Relaxed point defects in Mg2Si2As3P (C2)

Each is one defect in a periodic cell, named by the atoms that it adds and removes. Nearby atoms may have rearranged, and its site needn't be the most stable one. Unless it was free, the lattice is the bulk crystal's, which may come from another functional.

Na in place of one Mg atom (As18Mg11NaP6Si12, charge +1), loosely relaxed in r2SCAN:
48
Lattice="-3.222 8.8274 -5.1347 3.222 8.8274 5.1347 5.5766 0 -10.2819" pbc="T T T"
As 3.362 7.32 -11.711
As 3.45 13.321 -11.634
Na 0.728 8.061 -11.328
As 5.597 9.989 -10.13
As 1.39 10.344 -9.968
Mg 3.84 5.866 -9.645
Mg 3.667 11.699 -9.641
Si 6.089 14.613 -8.278
Si 6.108 2.994 -8.182
Si 6.111 8.785 -8.152
P 4.234 13.4 -7.768
P 4.259 7.53 -7.739
P 4.275 1.914 -7.247
Si 2.356 14.476 -7.22
Si 2.295 3.075 -7.103
As 0.661 12.921 -6.899
As 0.482 7.433 -6.841
Si 2.532 8.387 -6.783
As 6.704 10.263 -6.383
Mg 4.626 11.729 -5.899
Mg 4.62 5.897 -5.771
Mg -1.351 9.029 -5.807
As 2.468 4.489 -5.269
As 2.784 9.983 -5.135
As 1.968 15.39 -5.091
Mg 0.651 6.143 -4.456
Mg 0.929 11.811 -4.472
Mg 7.245 8.891 -4.194
As 4.989 13.229 -3.818
As 5.152 7.357 -3.67
Si 3.093 2.943 -3.641
As -0.976 4.317 -3.589
As -0.977 10.278 -3.527
Si 3.288 8.736 -3.157
Si 3.102 14.501 -3.246
P 1.422 1.74 -2.651
P 1.479 7.546 -2.496
P 1.395 13.318 -2.407
Si -0.335 2.896 -1.852
Si -0.315 14.701 -1.867
Si -0.362 8.719 -1.828
As 3.854 10.302 -1.501
Mg 2.201 5.856 -0.647
Mg 1.86 11.683 -0.546
As 0.18 4.177 0.085
As 0.202 15.937 0.077
Mg 4.198 8.903 0.674
As 2.264 7.347 1.538

Na in place of one Mg atom (As18Mg11NaP6Si12, charge +3), loosely relaxed in r2SCAN:
48
Lattice="-3.222 8.8274 -5.1347 3.222 8.8274 5.1347 5.5766 0 -10.2819" pbc="T T T"
As 3.774 6.924 -11.779
As 3.43 13.313 -11.615
Na 1.22 7.985 -11.436
As 5.57 10.006 -10.15
As 1.304 10.297 -9.905
Mg 3.589 11.659 -9.63
Mg 3.791 5.775 -9.455
Si 5.91 14.587 -8.397
Si 6.144 8.764 -8.233
Si 6.068 2.968 -8.128
P 4.138 13.382 -7.756
P 4.283 7.545 -7.739
P 4.25 1.887 -7.191
Si 2.301 14.519 -7.16
Si 2.274 3.043 -7.056
As 0.498 7.49 -6.865
Si 2.568 8.408 -6.766
As 0.593 12.983 -6.797
As 6.669 10.242 -6.46
Mg 4.614 11.719 -5.903
Mg -1.362 9.044 -5.826
Mg 4.614 5.916 -5.742
As 2.452 4.501 -5.26
As 2.78 10.002 -5.124
As 2.342 15.599 -5.083
Mg 0.667 6.223 -4.525
Mg 0.898 11.766 -4.442
Mg 7.152 8.943 -4.241
As 4.965 13.16 -3.784
Si 3.067 3.006 -3.595
As 5.141 7.367 -3.634
As -0.965 4.441 -3.524
As -1.048 10.255 -3.53
Si 3.158 14.511 -3.208
Si 3.314 8.775 -3.144
P 1.39 1.782 -2.644
P 1.5 7.573 -2.555
P 1.389 13.368 -2.449
Si -0.301 8.75 -1.878
Si -0.351 14.697 -1.898
Si -0.39 2.898 -1.835
As 3.816 10.314 -1.46
Mg 1.951 5.818 -0.724
Mg 1.832 11.723 -0.576
As 0.147 15.979 0.027
As 0.089 4.123 0.137
Mg 4.257 8.92 0.67
As 2.296 7.289 1.456

Na in place of one Mg atom (As18Mg11NaP6Si12, charge +2, atomic moments summing to 0.5 μB), loosely relaxed in r2SCAN:
48
Lattice="-3.222 8.8274 -5.1347 3.222 8.8274 5.1347 5.5766 0 -10.2819" pbc="T T T"
As 3.365 7.301 -11.717
As 3.468 13.322 -11.624
Na 0.779 8.147 -11.495
As 5.577 9.992 -10.157
As 1.374 10.323 -9.922
Mg 3.798 5.864 -9.637
Mg 3.66 11.693 -9.624
Si 6.07 14.603 -8.282
Si 6.105 2.999 -8.172
Si 6.134 8.768 -8.22
P 4.296 7.505 -7.754
P 4.211 13.395 -7.742
P 4.287 1.931 -7.218
Si 2.342 14.472 -7.174
Si 2.309 3.066 -7.052
As 0.517 7.446 -6.805
Si 2.593 8.368 -6.758
As 0.607 12.979 -6.8
As 6.715 10.224 -6.444
Mg 4.657 11.708 -5.903
Mg -1.354 9.011 -5.8
Mg 4.645 5.902 -5.743
As 2.467 4.515 -5.237
As 2.821 9.979 -5.121
As 2.194 15.504 -5.022
Mg 0.93 11.74 -4.474
Mg 0.632 6.142 -4.439
Mg 7.241 8.893 -4.253
As 5.022 13.177 -3.795
Si 3.106 2.981 -3.607
As 5.167 7.361 -3.619
As -1.008 10.27 -3.537
Si 3.206 14.492 -3.17
Si 3.292 8.744 -3.134
P 1.45 1.758 -2.622
P 1.451 7.582 -2.517
P 1.395 13.358 -2.501
Si -0.354 2.886 -1.885
Si -0.312 14.708 -1.884
Si -0.392 8.729 -1.844
As 3.845 10.307 -1.471
Mg 1.945 5.818 -0.717
Mg 1.823 11.695 -0.612
As 0.074 4.125 0.088
As 0.204 15.927 0.066
Mg 4.164 8.937 0.704
As 2.278 7.286 1.466
As 2.22 13.131 1.502

Na in place of one Mg atom (As36Mg23NaP12Si24, charge -1), relaxed in r2SCAN:
96
Lattice="-6.444 -5.8849 -10.2695 8.7986 8.8274 -5.1472 8.7986 -8.8274 -5.1472" pbc="T T T"
P 9.738 -4.106 -18.138
Si 7.969 -2.985 -17.388
Si 7.961 -8.936 -17.341
As 6.173 -10.39 -16.885
As 6.204 -4.476 -16.886
Na 10.168 -5.849 -16.178
Mg 4.208 -2.983 -16.15
Mg 4.259 -8.8 -16.128
As 8.339 -7.711 -15.386
As 8.385 -1.749 -15.408
As 2.363 1.177 -15.419
Mg 6.593 -5.894 -14.72
Mg 12.515 -2.959 -14.739
Mg 6.54 -0.018 -14.73
As 4.586 -1.58 -14
As 4.595 -7.401 -13.95
As 10.567 -4.428 -13.894
Si 2.763 -11.791 -13.527
Si 2.785 -5.971 -13.472
Si 2.823 -0.111 -13.492
Si 8.804 -2.992 -13.43
P 0.963 -7.158 -12.852
P 0.985 -1.282 -12.859
P 12.974 -1.268 -12.863
P 6.983 1.689 -12.881
P 6.949 -10.147 -12.807
P 6.984 -4.199 -12.843
Si 5.142 2.84 -12.258
Si 5.154 -8.911 -12.218
Si -0.854 -5.966 -12.225
Si 11.145 -5.944 -12.221
Si 5.158 -3.028 -12.234
Si 11.167 -0.066 -12.222
As 3.359 -10.35 -11.755
As 9.363 -7.427 -11.763
As 3.414 1.354 -11.789
As -2.65 -7.408 -11.73
As 3.371 -4.479 -11.743
As 9.351 -1.473 -11.712
Mg 1.401 -8.831 -10.972
Mg -4.623 -5.887 -10.965
Mg 7.412 -5.897 -10.994
Mg 13.404 -2.951 -10.985
Mg 1.413 -2.943 -10.979
Mg 7.357 0.027 -10.984
As 5.581 -7.635 -10.278
As -0.417 -4.691 -10.286
As 11.581 -4.701 -10.266
As 5.548 -1.747 -10.285
As 11.619 1.206 -10.283
As 5.549 4.11 -10.297
Mg 3.757 -5.886 -9.581
Mg -2.269 -2.964 -9.567
Mg 9.755 -2.938 -9.591
Mg 3.703 0.011 -9.6
Mg 15.773 -0.018 -9.59
Mg 9.761 2.926 -9.596
As 1.796 -7.412 -8.818
As -4.259 -4.462 -8.818
As 7.781 -4.471 -8.844
As 13.809 -1.554 -8.809
As 1.766 -1.546 -8.804
As 7.778 1.418 -8.821
Si 5.997 -3.019 -8.35
Si 5.995 -8.901 -8.333
Si 0.007 -5.962 -8.345
Si -0.052 -0.126 -8.319
Si 12.036 -0.074 -8.344
Si 5.978 2.863 -8.34
P 10.18 -7.168 -7.726
P 4.194 -4.218 -7.701
P 10.209 -1.255 -7.723
P 4.158 1.679 -7.715
P 10.189 4.615 -7.729
Si 8.384 -5.948 -7.105
Si 2.369 -3.032 -7.085
Si 8.378 -0.08 -7.098
Si 8.372 5.799 -7.089
As 6.608 -7.418 -6.606
As 0.581 -4.483 -6.601
As 6.583 -1.525 -6.623
As 6.575 4.353 -6.61
Mg 4.612 -0.001 -5.855
Mg 4.66 -5.884 -5.818
Mg -1.403 -2.989 -5.802
As 8.843 -4.628 -5.205
As 2.774 -1.737 -5.152
As 8.801 1.185 -5.151
Mg 6.972 -2.944 -4.467
Mg 0.929 -0.004 -4.458
Mg 6.964 2.933 -4.453
As 4.983 -4.433 -3.676
As -1.023 -1.539 -3.669
As 4.997 1.402 -3.688
Si 3.194 -2.995 -3.203
Si 3.203 2.845 -3.19

Na in place of one Mg atom (As36Mg23NaP12Si24, atomic moments summing to 0.5 μB), relaxed in r2SCAN:
96
Lattice="-6.444 -5.8849 -10.2695 8.7986 8.8274 -5.1472 8.7986 -8.8274 -5.1472" pbc="T T T"
P 9.747 -4.115 -18.131
Si 7.959 -8.947 -17.373
Si 7.966 -2.995 -17.381
As 6.169 -10.383 -16.87
As 6.198 -4.479 -16.89
Na 10.185 -5.889 -16.192
Mg 4.209 -2.985 -16.154
Mg 4.238 -8.801 -16.133
As 8.304 -7.749 -15.364
As 8.386 -1.748 -15.411
Mg 6.586 -5.852 -14.714
Mg 12.481 -2.963 -14.745
Mg 6.54 -0.018 -14.735
As 4.6 -7.408 -13.959
As 4.584 -1.583 -13.995
As 10.529 -4.448 -13.896
Si 2.765 -11.789 -13.529
Si 2.79 -5.964 -13.476
Si 2.798 -0.13 -13.525
Si 8.787 -2.986 -13.429
P 0.966 -7.155 -12.852
P 0.98 -1.301 -12.861
P 12.97 -1.277 -12.868
P 6.964 1.683 -12.874
P 6.945 -10.152 -12.807
P 6.975 -4.197 -12.825
Si 5.149 -8.915 -12.222
Si -0.856 -5.966 -12.218
Si 11.137 -5.95 -12.213
Si 5.144 -3.028 -12.223
Si 11.168 -0.071 -12.216
Si 5.134 2.86 -12.249
As 3.355 -10.353 -11.759
As 3.462 1.266 -11.777
As -2.651 -7.41 -11.73
As 9.357 -7.432 -11.744
As 3.369 -4.484 -11.737
As 9.352 -1.477 -11.71
Mg 1.402 -8.827 -10.972
Mg -4.62 -5.894 -10.968
Mg 7.398 -5.9 -10.976
Mg 1.404 -2.962 -10.975
Mg 13.401 -2.955 -10.99
Mg 7.372 0.028 -10.976
As 5.569 -7.645 -10.285
As -0.426 -4.693 -10.276
As 11.577 -4.699 -10.263
As 5.557 -1.739 -10.283
As 11.62 1.201 -10.278
As 5.528 4.121 -10.29
Mg 3.745 -5.898 -9.575
Mg -2.275 -2.976 -9.564
Mg 9.745 -2.943 -9.587
Mg 15.76 -0.013 -9.601
Mg 9.762 2.922 -9.589
Mg 3.712 -0.017 -9.53
As 1.778 -7.419 -8.806
As -4.27 -4.471 -8.821
As 7.772 -4.47 -8.833
As 1.768 -1.569 -8.8
As 13.805 -1.552 -8.818
As 7.775 1.421 -8.816
Si 5.992 -8.907 -8.341
Si -0.004 -5.964 -8.333
Si 5.987 -3.019 -8.341
Si -0.032 -0.153 -8.282
Si 12.026 -0.082 -8.34
Si 5.974 2.863 -8.342
P 10.181 -7.161 -7.717
P 4.183 -4.223 -7.699
P 10.196 -1.257 -7.724
P 4.158 1.681 -7.698
P 10.19 4.615 -7.723
Si 8.378 -5.95 -7.101
Si 2.366 -3.038 -7.063
Si 8.37 -0.077 -7.092
Si 8.362 5.788 -7.094
As 6.602 -7.423 -6.611
As 0.575 -4.487 -6.593
As 6.577 -1.527 -6.614
As 6.566 4.35 -6.614
Mg 4.655 -5.89 -5.815
Mg -1.408 -2.996 -5.797
Mg 4.612 -0.004 -5.837
As 8.838 -4.627 -5.205
As 8.793 7.067 -5.161
As 2.776 -1.74 -5.138
As 8.8 1.196 -5.149
Mg 6.962 -2.946 -4.457
Mg 6.947 2.92 -4.465
Mg 0.936 -0.01 -4.441
As 4.982 -4.445 -3.671
As -1.021 -1.541 -3.67
As 4.987 1.402 -3.677
Si 3.199 -3.005 -3.194
Si 3.202 2.853 -3.186

Ga in place of one Si atom (As18GaMg12P6Si11, charge +1), relaxed in r2SCAN:
48
Lattice="-3.222 8.8274 -5.1347 3.222 8.8274 5.1347 5.5766 0 -10.2819" pbc="T T T"
As 3.822 12.722 -11.909
As 3.296 7.392 -11.814
Mg 1.344 8.877 -10.979
As 5.531 15.905 -10.304
As 5.601 9.929 -10.13
Mg 3.671 5.961 -9.67
Mg 3.805 11.688 -9.454
As 1.792 4.379 -8.796
As 1.807 10.203 -8.786
Ga 5.594 2.911 -8.586
Si 6 14.654 -8.364
Si 6.038 8.656 -8.244
P 3.958 1.581 -7.736
P 4.221 7.461 -7.671
P 4.184 13.482 -7.714
Si 2.238 2.818 -7.087
Si 2.418 8.715 -7.05
Si 2.356 14.649 -7.078
As 0.602 7.327 -6.557
As 6.587 10.239 -6.602
As 0.563 13.2 -6.601
Mg 4.608 5.744 -5.835
Mg -1.396 8.843 -5.813
Mg 4.66 11.808 -5.831
As 2.805 4.041 -5.141
As 2.832 10.023 -5.144
As 2.783 15.943 -5.149
Mg 0.976 5.832 -4.461
Mg 6.837 8.769 -4.478
Mg 1.102 11.86 -4.475
As 4.915 7.228 -3.706
Si 3.232 2.826 -3.156
Si 3.166 8.747 -3.194
As -0.908 10.729 -3.189
Si 3.286 14.712 -3.206
P 1.301 7.615 -2.644
P 1.544 13.487 -2.593
P 1.387 1.688 -2.517
Si -0.474 2.887 -2.039
Si -0.282 14.6 -2.013
Si -0.436 8.801 -1.825
As 3.685 10.207 -1.431
Mg 1.813 5.93 -0.779
Mg 1.704 11.734 -0.759
As -0.11 4.276 -0.216
Mg 4.162 8.824 0.738
As 2.163 13.174 1.348
As 2.218 7.231 1.446

Ga in place of one Si atom (As36GaMg24P12Si23, charge -1), relaxed in r2SCAN:
96
Lattice="-6.444 -5.8849 -10.2695 8.7986 8.8274 -5.1472 8.7986 -8.8274 -5.1472" pbc="T T T"
P 9.683 -4.257 -17.976
Si 7.941 -8.907 -17.361
Si 7.918 -3.065 -17.358
As 6.167 -10.367 -16.862
As 6.09 -4.466 -16.876
Mg 4.183 -8.841 -16.111
Mg 10.197 -5.88 -16.135
Mg 4.144 -2.941 -16.119
As 8.379 -7.631 -15.419
As 8.363 -1.75 -15.437
Mg 6.522 -5.895 -14.74
Mg 12.568 -2.923 -14.729
Mg 6.541 -0.005 -14.729
As 10.592 -4.466 -13.967
As 4.557 -1.524 -13.969
As 4.574 -7.419 -13.944
Ga 2.779 -11.846 -13.468
Si 2.776 -5.979 -13.473
Si 8.798 -3.013 -13.495
Si 2.777 -0.06 -13.478
P 0.955 -7.175 -12.863
P 6.978 -4.206 -12.877
P 6.966 -10.081 -12.843
P 0.965 -1.262 -12.85
P 13.007 -1.255 -12.837
P 7.013 1.642 -12.835
Si 5.191 2.852 -12.258
Si 5.145 -8.894 -12.185
Si -0.845 -5.97 -12.223
Si 11.171 -5.951 -12.233
Si 5.16 -3.019 -12.245
Si 11.175 -0.084 -12.226
As 9.391 -7.411 -11.753
As 3.375 -4.473 -11.753
As 3.396 -10.321 -11.684
As -2.646 -7.41 -11.74
As 9.394 -1.546 -11.745
As 3.382 1.421 -11.75
Mg 1.426 -8.843 -10.973
Mg -4.595 -5.869 -10.95
Mg 7.425 -5.875 -11.004
Mg 13.426 -2.951 -10.983
Mg 1.419 -2.942 -10.979
Mg 7.435 -0.022 -10.965
As 5.622 -7.603 -10.271
As -0.389 -4.707 -10.278
As 11.602 -4.694 -10.279
As 5.565 -1.742 -10.298
As 11.592 1.198 -10.288
As 5.582 4.121 -10.292
Mg 3.757 -5.893 -9.59
Mg -2.242 -2.977 -9.554
Mg 9.759 -2.956 -9.587
Mg 3.736 0.008 -9.595
Mg 15.729 0.003 -9.583
Mg 9.756 2.942 -9.593
As 7.77 -4.462 -8.866
As 1.797 -7.421 -8.811
As -4.167 -4.51 -8.813
As 1.774 -1.523 -8.814
As 13.766 -1.545 -8.821
As 7.796 1.411 -8.814
Si 5.992 -3.014 -8.356
Si 6.013 -8.877 -8.328
Si 0.011 -5.976 -8.327
Si -0.019 -0.075 -8.327
Si 11.989 -0.075 -8.338
Si 6.003 2.863 -8.348
P 10.181 -7.144 -7.721
P 4.181 -4.214 -7.714
P 10.183 -1.277 -7.719
P 4.184 1.677 -7.711
P 10.184 4.631 -7.725
Si 8.377 -5.911 -7.106
Si 2.367 -3.018 -7.088
Si 8.371 -0.084 -7.085
Si 8.369 5.819 -7.09
As 6.614 -7.399 -6.604
As 0.575 -4.465 -6.602
As 6.562 -1.516 -6.629
As 6.591 4.349 -6.611
Mg 4.643 -5.891 -5.832
Mg -1.407 -2.945 -5.838
Mg 4.609 0.001 -5.84
As 8.794 -4.649 -5.205
As 8.789 7.097 -5.152
As 2.781 -1.75 -5.138
As 8.78 1.186 -5.138
Mg 6.963 -2.97 -4.488
Mg 0.947 0.001 -4.438
Mg 6.957 2.939 -4.447
As 4.993 -4.487 -3.667
As -1.02 -1.529 -3.679
As 4.996 1.411 -3.679
Si 3.219 -3.024 -3.195
Si 3.209 2.862 -3.181

Ga in place of one Si atom (As36GaMg24P12Si23, atomic moments summing to 0.5 μB), relaxed in r2SCAN:
96
Lattice="-6.444 -5.8849 -10.2695 8.7986 8.8274 -5.1472 8.7986 -8.8274 -5.1472" pbc="T T T"
P 9.688 -4.272 -17.962
Si 7.939 -8.898 -17.353
Si 7.928 -3.057 -17.349
As 6.161 -10.369 -16.856
As 6.098 -4.462 -16.872
Mg 4.19 -8.807 -16.121
Mg 10.198 -5.894 -16.115
Mg 4.154 -2.934 -16.114
As 8.37 -7.631 -15.409
As 2.343 -4.69 -15.403
As 8.369 -1.748 -15.428
Mg 6.527 -5.885 -14.733
Mg 12.564 -2.933 -14.721
Mg 6.537 -0.01 -14.723
As 10.594 -4.468 -13.961
As 4.554 -1.523 -13.96
As 4.571 -7.408 -13.944
Ga 2.781 -11.851 -13.461
Si 2.775 -5.967 -13.467
Si 8.801 -3.012 -13.487
Si 2.774 -0.063 -13.47
P 0.956 -7.163 -12.851
P 6.977 -4.198 -12.871
P 6.967 -10.077 -12.831
P 0.956 -1.26 -12.845
P 13.005 -1.244 -12.841
P 7.01 1.637 -12.831
Si 5.184 2.84 -12.25
Si 5.148 -8.884 -12.192
Si -0.856 -5.967 -12.217
Si 11.174 -5.955 -12.227
Si 5.158 -3.014 -12.237
Si 11.171 -0.076 -12.223
As 3.385 -10.302 -11.683
As -2.641 -7.423 -11.738
As 9.387 -7.409 -11.749
As 3.373 -4.469 -11.745
As 9.395 -1.54 -11.742
As 3.376 1.417 -11.743
Mg 1.414 -8.829 -10.955
Mg -4.597 -5.891 -10.967
Mg 7.424 -5.873 -11.008
Mg 1.419 -2.931 -10.976
Mg 13.43 -2.948 -10.987
Mg 7.431 -0.026 -10.958
As 5.616 -7.598 -10.269
As -0.394 -4.707 -10.271
As 11.605 -4.691 -10.275
As 5.567 -1.743 -10.288
As 11.594 1.209 -10.29
As 5.584 4.126 -10.296
Mg 3.753 -5.886 -9.586
Mg 9.762 -2.95 -9.587
Mg 3.736 0.004 -9.59
Mg 15.736 -0.001 -9.591
Mg 9.753 2.943 -9.585
Mg -2.233 -2.95 -9.548
As 7.778 -4.464 -8.864
As 1.791 -7.41 -8.804
As -4.157 -4.522 -8.83
As 1.772 -1.524 -8.81
As 13.763 -1.541 -8.819
As 7.791 1.412 -8.813
Si 5.997 -3.021 -8.351
Si 6.017 -8.874 -8.332
Si 0.002 -5.971 -8.312
Si -0.014 -0.073 -8.322
Si 11.996 -0.058 -8.342
Si 5.999 2.864 -8.345
P 10.193 -7.154 -7.723
P 4.181 -4.209 -7.713
P 10.188 -1.261 -7.726
P 4.185 1.672 -7.708
P 10.191 4.63 -7.722
Si 8.389 -5.929 -7.12
Si 2.369 -3.015 -7.084
Si 8.376 -0.073 -7.077
Si 8.374 5.82 -7.094
As 6.614 -7.392 -6.598
As 0.58 -4.464 -6.594
As 6.578 -1.521 -6.62
As 6.593 4.351 -6.612
Mg 4.638 -5.885 -5.839
Mg -1.396 -2.944 -5.83
Mg 4.612 -0.001 -5.831
As 8.811 -4.649 -5.213
As 2.787 -1.75 -5.135
As 8.784 7.091 -5.145
Mg 6.96 -2.956 -4.461
Mg 0.951 -0.002 -4.445
Mg 6.959 2.944 -4.444
As 5.003 -4.496 -3.669
As -1.016 -1.523 -3.677
As 5 1.414 -3.675
Si 3.225 -3.026 -3.198
Si 3.213 2.862 -3.181

Ag in place of one Mg atom (AgAs18Mg11P6Si12, charge -1), relaxed in r2SCAN:
48
Lattice="-3.222 8.8274 -5.1347 3.222 8.8274 5.1347 5.5766 0 -10.2819" pbc="T T T"
As 3.344 7.307 -11.736
As 3.361 13.179 -11.742
Ag 1.369 8.866 -11.027
As 5.573 4.136 -10.284
Mg 3.724 5.897 -9.601
Mg 3.734 11.747 -9.585
As 1.777 10.227 -8.838
Si 5.974 2.856 -8.336
Si 6.003 8.745 -8.33
Si 6.011 14.634 -8.32
P 4.174 1.677 -7.712
P 4.187 7.556 -7.71
P 4.181 13.445 -7.719
Si 2.371 2.855 -7.105
Si 2.367 8.758 -7.108
Si 2.366 14.634 -7.074
As 0.58 7.296 -6.609
As 6.595 10.228 -6.59
As 0.574 13.177 -6.597
Mg 4.61 5.872 -5.841
Mg -1.387 8.82 -5.83
Mg 4.62 11.765 -5.845
As 2.806 15.905 -5.152
As 2.785 4.114 -5.145
As 2.789 10.006 -5.144
Mg 0.964 5.875 -4.451
Mg 6.982 8.813 -4.403
Mg 0.953 11.757 -4.442
As 4.998 7.286 -3.687
As -1.019 10.238 -3.669
As 4.991 13.186 -3.688
Si 3.227 2.849 -3.19
Si 3.214 8.742 -3.195
Si 3.197 14.637 -3.212
P 1.398 1.668 -2.57
P 1.392 7.561 -2.579
P 1.388 13.44 -2.569
Si -0.417 2.856 -1.945
Si -0.437 8.729 -1.943
Si -0.426 14.63 -1.949
As 3.793 10.241 -1.471
Mg 1.832 5.886 -0.703
Mg 1.83 11.759 -0.702
As 0.008 10.006 0.002
As 0.007 15.891 0.002
Mg 4.219 8.821 0.675
As 2.225 7.304 1.456
As 2.216 13.173 1.456

Ag in place of one Mg atom (AgAs18Mg11P6Si12, charge +1), relaxed in r2SCAN:
48
Lattice="-3.222 8.8274 -5.1347 3.222 8.8274 5.1347 5.5766 0 -10.2819" pbc="T T T"
As 3.266 7.23 -11.796
Ag 1.329 8.813 -11.009
As 5.547 4.156 -10.326
As 5.541 10.012 -10.303
As 5.544 15.877 -10.315
Mg 3.676 11.728 -9.683
Mg 3.711 5.902 -9.577
As 1.69 10.22 -8.843
Si 6.011 2.902 -8.382
Si 6.014 8.754 -8.353
Si 5.952 14.562 -8.409
P 4.154 13.364 -7.76
P 4.255 1.665 -7.69
P 4.189 7.569 -7.733
Si 2.352 8.728 -7.104
Si 2.4 14.606 -7.111
Si 2.405 2.828 -7.041
As 6.583 4.389 -6.656
As 0.573 7.277 -6.586
As 6.6 10.222 -6.6
As 0.591 13.198 -6.556
Mg 4.62 5.901 -5.86
Mg -1.413 8.81 -5.845
Mg 4.631 11.744 -5.841
As 2.796 9.999 -5.153
As 2.807 4.143 -5.133
As 2.872 15.834 -5.099
Mg 0.959 5.867 -4.441
Mg 6.96 8.805 -4.414
Mg 0.977 11.732 -4.442
As 4.976 7.282 -3.674
As -1.027 10.247 -3.713
As 5.059 13.124 -3.666
Si 3.195 2.911 -3.168
Si 3.182 8.733 -3.181
Si 3.273 14.567 -3.142
P 1.401 1.699 -2.552
P 1.329 7.565 -2.582
P 1.401 13.44 -2.597
Si -0.445 2.861 -1.967
Si -0.502 8.764 -1.972
Si -0.408 14.646 -2.001
As 3.804 10.226 -1.457
Mg 1.819 5.892 -0.721
Mg 1.816 11.737 -0.73
Mg 4.279 8.858 0.696
As 2.256 7.322 1.41
As 2.209 13.165 1.424

Ag in place of one Mg atom (AgAs18Mg11P6Si12, atomic moments summing to 0.6 μB), relaxed in r2SCAN:
48
Lattice="-3.222 8.8274 -5.1347 3.222 8.8274 5.1347 5.5766 0 -10.2819" pbc="T T T"
As 3.306 7.275 -11.774
As 3.36 13.208 -11.765
Ag 1.337 8.837 -11.027
As 5.559 4.155 -10.308
As 5.561 10.012 -10.294
Mg 3.718 5.91 -9.593
Mg 3.705 11.741 -9.637
As 1.729 10.229 -8.85
Si 6 2.893 -8.361
Si 5.984 14.6 -8.369
Si 6.015 8.754 -8.344
P 4.222 1.686 -7.701
P 4.187 7.575 -7.727
P 4.171 13.408 -7.742
Si 2.389 2.849 -7.078
Si 2.354 8.749 -7.113
Si 2.383 14.619 -7.1
As 0.575 7.29 -6.602
As 6.599 10.226 -6.592
As 0.582 13.192 -6.58
Mg 4.61 5.895 -5.856
Mg -1.397 8.823 -5.838
Mg 4.627 11.756 -5.845
As 2.791 10.007 -5.156
As 2.793 4.135 -5.141
As 2.832 15.867 -5.127
Mg 0.955 5.878 -4.449
Mg 6.98 8.814 -4.405
Mg 0.968 11.752 -4.444
As 4.99 7.291 -3.685
As -1.021 10.253 -3.694
As 5.026 13.162 -3.682
Si 3.209 2.885 -3.182
Si 3.198 8.744 -3.194
Si 3.233 14.601 -3.178
P 1.399 1.694 -2.559
P 1.361 7.568 -2.584
P 1.394 13.443 -2.581
Si -0.433 2.865 -1.956
Si -0.468 8.754 -1.962
Si -0.416 14.644 -1.974
As 3.8 10.24 -1.469
Mg 1.827 5.896 -0.715
Mg 1.822 11.75 -0.715
As -0.007 15.889 -0.016
Mg 4.253 8.853 0.684
As 2.249 7.319 1.431
As 2.212 13.17 1.438

Rh in place of one Si atom (As18Mg12P6RhSi11, charge -1), relaxed in r2SCAN:
48
Lattice="-3.222 8.8274 -5.1347 3.222 8.8274 5.1347 5.5766 0 -10.2819" pbc="T T T"
As 3.389 13.099 -11.894
As 3.371 7.19 -11.695
Mg 1.41 8.692 -10.857
As 5.546 15.894 -10.292
As 5.518 9.975 -10.246
Mg 3.705 11.777 -9.675
Mg 3.901 5.789 -9.516
As 1.847 4.321 -8.772
As 1.8 10.232 -8.791
Rh 5.746 2.857 -8.496
Si 6.002 14.609 -8.36
Si 6.02 8.779 -8.271
P 4.172 13.426 -7.762
P 4.215 7.56 -7.665
P 4.177 1.551 -7.471
Si 2.385 8.746 -7.062
Si 2.381 14.63 -7.105
Si 2.361 2.777 -7.023
As 0.569 7.303 -6.602
As 6.644 10.293 -6.554
As 0.585 13.202 -6.596
Mg 4.684 5.825 -5.84
Mg -1.403 8.852 -5.782
Mg 4.635 11.799 -5.844
As 2.8 4.118 -5.119
As 2.782 10.061 -5.147
As 2.766 15.844 -5.118
Mg 0.945 5.858 -4.466
Mg 7.019 8.884 -4.353
Mg 0.864 11.758 -4.426
As 4.995 7.312 -3.693
As -1.12 10.292 -3.579
Si 3.226 2.858 -3.173
Si 3.192 8.781 -3.209
Si 3.246 14.591 -3.181
P 1.346 7.621 -2.666
P 1.415 1.677 -2.568
P 1.39 13.451 -2.589
Si -0.378 2.936 -1.994
Si -0.439 14.635 -1.993
Si -0.497 8.732 -1.928
As 3.713 10.241 -1.442
Mg 1.918 6.056 -0.799
Mg 1.694 11.727 -0.759
As 0.242 4.247 -0.16
Mg 4.214 8.842 0.697
As 2.182 13.151 1.354
As 2.226 7.358 1.453

Rh in place of one Si atom (As18Mg12P6RhSi11, charge +1), relaxed in r2SCAN:
48
Lattice="-3.222 8.8274 -5.1347 3.222 8.8274 5.1347 5.5766 0 -10.2819" pbc="T T T"
As 3.419 13.165 -11.76
As 3.381 7.26 -11.704
Mg 1.413 8.79 -10.95
As 5.578 10.002 -10.239
Mg 3.729 11.729 -9.571
Mg 3.764 5.875 -9.513
As 1.767 10.221 -8.807
Rh 5.978 2.834 -8.328
Si 6.015 8.742 -8.294
Si 6.008 14.609 -8.315
P 4.158 1.68 -7.676
P 4.201 7.56 -7.673
P 4.166 13.437 -7.726
Si 2.328 2.876 -7.073
Si 2.362 8.735 -7.077
Si 2.36 14.632 -7.09
As 0.592 7.268 -6.591
As 6.578 10.239 -6.576
As 0.557 13.186 -6.6
Mg 4.627 5.863 -5.821
Mg -1.368 8.802 -5.848
Mg 4.586 11.758 -5.848
As 2.799 4.119 -5.127
As 2.751 10.011 -5.129
As 2.791 15.876 -5.139
Mg 0.963 5.868 -4.429
Mg 7.004 8.826 -4.443
Mg 0.932 11.789 -4.441
As 5.019 7.305 -3.684
As 5.014 13.168 -3.693
As -1.017 10.196 -3.63
Si 3.204 2.849 -3.181
Si 3.219 8.754 -3.19
Si 3.235 14.62 -3.196
P 1.395 1.662 -2.553
P 1.403 7.562 -2.573
P 1.421 13.432 -2.563
Si -0.434 2.838 -1.959
Si -0.4 8.718 -1.88
Si -0.364 14.644 -1.945
As 3.79 10.223 -1.444
Mg 1.853 5.916 -0.694
Mg 1.82 11.75 -0.687
As 0.017 4.106 -0.004
As 0.017 15.89 0.027
Mg 4.202 8.811 0.705
As 2.221 7.294 1.475
As 2.216 13.17 1.463
